Relaxed structures: R-3m NaRhO2(10-14) on P42/mnm SnO2(100)

3 cells of NaRhO2(10-14) on 4 of SnO2(100), with [20-2-1] along [001]; the film is strained by +3.4% and +1.8% in the plane and −1.0% along its normal. The learned potential PET-MAD placed the film on the substrate, for up to three pairs of terminations. DFT then relaxed up to 6 Å on each side of the interface, with the rest of the substrate held and the rest of the film rigid, and the same atoms of each slab alone.

The interface (27 Na, 118 O, 27 Rh and 32 Sn atoms), relaxed in r2SCAN+rVV10:
204
Lattice="6.4097 0 0 0 9.5039 0 0 0 51.2" pbc="T T F"
O 3.204 1.725 6.666
O 6.409 1.725 6.666
O 3.204 6.477 6.666
O 6.409 6.477 6.666
Sn 1.601 2.321 7.7
Sn 4.806 2.321 7.7
Sn 1.601 7.073 7.7
Sn 4.806 7.073 7.7
O 0 3.425 8.559
O 3.205 3.425 8.559
O 0 8.177 8.559
O 3.205 8.177 8.559
O 1.601 0.973 9.217
O 4.806 0.973 9.217
O 1.601 5.725 9.217
O 4.806 5.725 9.217
Sn 3.203 0.005 10.102
Sn 6.408 0.005 10.102
Sn 3.203 4.757 10.102
Sn 6.408 4.757 10.102
O 1.601 3.822 11.01
O 4.806 3.822 11.01
O 1.601 8.574 11.01
O 4.806 8.574 11.01
O 0 1.451 11.561
O 3.205 1.451 11.561
O 0 6.203 11.561
O 3.205 6.203 11.561
Sn 1.602 2.376 12.474
Sn 4.807 2.376 12.474
Sn 1.602 7.128 12.474
Sn 4.807 7.128 12.474
O 0 3.3 13.398
O 3.205 3.3 13.398
O 0 8.052 13.398
O 3.205 8.052 13.398
O 1.602 0.923 13.926
O 4.807 0.923 13.926
O 1.602 5.676 13.926
O 4.807 5.676 13.926
Sn 0 0 14.85
Sn 3.205 0 14.85
Sn 0 4.752 14.85
Sn 3.205 4.752 14.85
O 1.602 3.828 15.774
O 4.807 3.828 15.774
O 1.602 8.58 15.774
O 4.807 8.58 15.774
O 0 1.452 16.302
O 3.205 1.452 16.302
O 0 6.204 16.302
O 3.205 6.204 16.302
Sn 1.602 2.376 17.226
Sn 4.807 2.376 17.226
Sn 1.602 7.128 17.226
Sn 4.807 7.128 17.226
O 0 3.3 18.149
O 3.205 3.3 18.149
O 0 8.052 18.149
O 3.205 8.052 18.149
O 1.602 0.923 18.678
O 4.807 0.923 18.678
O 1.602 5.676 18.678
O 4.807 5.676 18.678
Sn 0 0 19.602
Sn 3.205 0 19.602
Sn 0 4.752 19.602
Sn 3.205 4.752 19.602
O 1.597 3.811 20.439
O 4.814 3.805 20.436
O 1.598 8.549 20.535
O 4.814 8.549 20.529
O 0.008 1.455 21.028
O 3.199 1.422 21.063
O 0.005 6.136 21.171
O 3.206 6.131 21.185
Sn 1.592 2.425 21.901
Sn 4.821 2.407 21.898
Sn 1.581 7.132 22.07
Sn 4.837 7.127 22.056
O 3.214 3.451 22.628
O 6.407 3.434 22.739
O 3.218 8.093 22.844
O 6.407 8.142 22.957
O 4.819 1.067 23.409
O 1.596 1.128 23.456
O 4.824 5.784 23.755
O 1.602 5.854 23.783
Sn 3.197 0.069 24.171
Sn 3.212 4.571 24.28
Sn 0.025 0.196 24.493
Sn 0.007 4.526 24.484
O 4.734 3.375 24.951
O 1.685 3.556 25.006
O 1.691 8.787 25.214
O 4.744 8.809 25.205
Na 1.653 6.719 26.407
O 6.234 1.274 26.47
O 6.203 4.771 26.624
Rh 4.871 3.072 26.905
Na 1.747 2.976 27.043
O 3.555 4.596 27.141
Rh 4.855 6.284 27.061
O 6.146 7.777 27.127
Rh 4.858 9.306 27.114
O 3.569 1.479 27.165
Na 1.723 9.447 27.245
O 3.526 7.805 27.36
O 4.743 3.031 29.029
Na 0.206 4.675 29.079
O 4.7 6.157 29.058
Na 0.111 1.476 29.218
Rh 3.369 1.474 29.235
Rh 3.351 4.617 29.2
O 4.743 9.43 29.179
O 1.987 3.049 29.344
Na 0.196 7.781 29.303
Rh 3.376 7.792 29.328
O 2.03 6.22 29.382
O 2.035 9.374 29.427
O 3.136 1.476 31.299
O 3.136 4.624 31.271
Rh 1.77 3.05 31.41
Na 4.988 3.061 31.381
Rh 1.78 6.208 31.427
Na 4.981 6.198 31.419
O 3.133 7.795 31.378
Rh 1.783 9.388 31.447
Na 4.981 9.394 31.443
O 0.42 1.469 31.541
O 0.414 4.632 31.525
O 0.426 7.797 31.56
O 1.545 3.045 33.476
O 1.545 6.213 33.476
O 1.545 9.381 33.476
Rh 0.179 1.466 33.597
Na 3.383 1.465 33.596
Rh 0.179 4.634 33.597
Na 3.383 4.633 33.596
Rh 0.179 7.802 33.597
Na 3.383 7.801 33.596
O 5.22 3.054 33.715
O 5.22 6.222 33.715
O 5.22 9.39 33.715
O 6.34 1.462 35.65
O 6.34 4.629 35.65
O 6.34 7.797 35.65
Na 1.769 3.049 35.77
Rh 4.974 3.05 35.771
Na 1.769 6.217 35.77
Rh 4.974 6.218 35.771
Na 1.769 9.385 35.77
Rh 4.974 9.386 35.771
O 3.606 1.47 35.889
O 3.606 4.638 35.889
O 3.606 7.806 35.889
O 4.726 3.045 37.824
O 4.726 6.213 37.824
O 4.726 9.381 37.824
Na 0.154 1.465 37.943
Rh 3.36 1.466 37.945
Na 0.154 4.633 37.943
Rh 3.36 4.634 37.945
Na 0.154 7.801 37.943
Rh 3.36 7.802 37.945
O 1.992 3.054 38.063
O 1.992 6.222 38.063
O 1.992 9.39 38.063
O 3.111 1.462 39.998
O 3.111 4.629 39.998
O 3.111 7.797 39.998
Rh 1.746 3.047 40.108
Na 4.95 3.043 40.097
Rh 1.746 6.215 40.108
Na 4.95 6.211 40.097
Rh 1.746 9.383 40.108
Na 4.95 9.379 40.097
O 0.384 1.461 40.2
O 0.384 4.629 40.2
O 0.384 7.797 40.2
O 1.488 3.043 42.168
O 1.488 6.211 42.168
O 1.488 9.379 42.168
Rh 0.142 1.459 42.269
Na 3.3 1.457 42.264
Rh 0.142 4.627 42.269
Na 3.3 4.625 42.264
Rh 0.142 7.795 42.269
Na 3.3 7.793 42.264
O 5.193 3.041 42.402
O 5.193 6.209 42.402
O 5.193 9.377 42.402
O 6.311 1.456 44.315
O 6.311 4.624 44.315
O 6.311 7.792 44.315
Rh 4.927 3.042 44.381
Rh 4.927 6.209 44.381
Rh 4.927 9.377 44.381
O 3.631 1.457 44.495
Na 1.755 3.041 44.538
O 3.631 4.625 44.495
Na 1.755 6.208 44.538
O 3.631 7.793 44.495
Na 1.755 9.377 44.538

The strained slab of R-3m NaRhO2(10-14) alone (27 Na, 54 O and 27 Rh atoms), relaxed in r2SCAN+rVV10:
108
Lattice="6.4097 0 0 0 9.5039 0 0 0 30.72" pbc="T T F"
O 6.322 1.485 6.606
Na 1.793 3.07 6.569
O 6.322 4.653 6.606
Na 1.794 6.237 6.569
O 6.322 7.821 6.606
Na 1.794 9.406 6.568
Rh 5.041 3.069 6.737
Rh 5.042 6.237 6.737
Rh 5.042 9.405 6.737
O 3.648 1.485 6.819
O 3.648 4.653 6.819
O 3.648 7.821 6.819
O 4.746 3.069 8.702
O 4.746 6.237 8.702
O 4.746 9.405 8.702
Na 0.254 1.484 8.842
Rh 3.407 1.485 8.847
Na 0.253 4.652 8.843
Rh 3.407 4.653 8.847
Na 0.254 7.821 8.842
Rh 3.407 7.821 8.847
O 2.069 3.069 8.966
O 2.069 6.237 8.966
O 2.069 9.405 8.966
O 3.157 1.485 10.918
O 3.157 4.652 10.918
O 3.157 7.82 10.917
Rh 1.805 3.068 11.021
Na 5.006 3.068 11.021
Rh 1.805 6.236 11.021
Na 5.006 6.236 11.021
Rh 1.805 9.404 11.021
Na 5.005 9.405 11.021
O 0.444 1.485 11.138
O 0.444 4.653 11.138
O 0.444 7.821 11.138
O 1.568 3.065 13.07
O 1.568 6.233 13.07
O 1.568 9.401 13.07
Rh 0.203 1.485 13.191
Na 3.406 1.485 13.189
Rh 0.203 4.653 13.191
Na 3.406 4.653 13.189
Rh 0.203 7.821 13.191
Na 3.406 7.821 13.189
O 5.244 3.074 13.309
O 5.244 6.242 13.309
O 5.244 9.41 13.309
O 6.364 1.481 15.244
O 6.364 4.649 15.244
O 6.364 7.817 15.244
Na 1.792 3.069 15.363
Rh 4.998 3.069 15.365
Na 1.792 6.237 15.363
Rh 4.998 6.237 15.365
Na 1.792 9.405 15.363
Rh 4.998 9.405 15.365
O 3.63 1.49 15.483
O 3.63 4.658 15.483
O 3.63 7.826 15.483
O 4.749 3.065 17.418
O 4.749 6.233 17.418
O 4.749 9.401 17.418
Na 0.178 1.485 17.537
Rh 3.384 1.485 17.539
Na 0.178 4.653 17.537
Rh 3.384 4.653 17.539
Na 0.178 7.821 17.537
Rh 3.384 7.821 17.539
O 2.015 3.074 17.657
O 2.015 6.242 17.657
O 2.015 9.41 17.657
O 3.135 1.481 19.592
O 3.135 4.649 19.592
O 3.135 7.817 19.592
Rh 1.77 3.066 19.702
Na 4.974 3.063 19.691
Rh 1.77 6.234 19.702
Na 4.974 6.23 19.691
Rh 1.77 9.402 19.702
Na 4.974 9.399 19.691
O 0.407 1.481 19.794
O 0.407 4.649 19.794
O 0.407 7.817 19.794
O 1.512 3.063 21.762
O 1.512 6.231 21.762
O 1.512 9.399 21.762
Rh 0.166 1.479 21.863
Na 3.324 1.477 21.858
Rh 0.166 4.647 21.863
Na 3.324 4.645 21.858
Rh 0.166 7.815 21.863
Na 3.324 7.813 21.858
O 5.216 3.061 21.996
O 5.216 6.228 21.996
O 5.216 9.396 21.996
O 6.335 1.476 23.909
O 6.335 4.644 23.909
O 6.335 7.812 23.909
Rh 4.951 3.061 23.975
Rh 4.951 6.229 23.975
Rh 4.951 9.397 23.975
O 3.655 1.477 24.088
Na 1.778 3.06 24.131
O 3.655 4.645 24.088
Na 1.778 6.228 24.131
O 3.655 7.813 24.088
Na 1.778 9.396 24.131
